Relaxed crystal structures

CuCoO2 (R-3m), relaxed in r2SCANh:
{"group": "R-3m", "cell": {"a": 2.827, "c": 16.847}, "sites": [["Cu", "3a", 0, 0, 0], ["Co", "3b", 0, 0, 0.5], ["O", "6c", 0, 0, 0.1092]]}

CuCoO2 (P63/mmc), no spin, relaxed in r2SCAN+U:
{"group": "P6_3/mmc", "cell": {"a": 2.833, "c": 11.328}, "sites": [["Cu", "2c", "1/3", "2/3", 0.25], ["Co", "2a", 0, 0, 0], ["O", "4f", "1/3", "2/3", 0.0861]]}
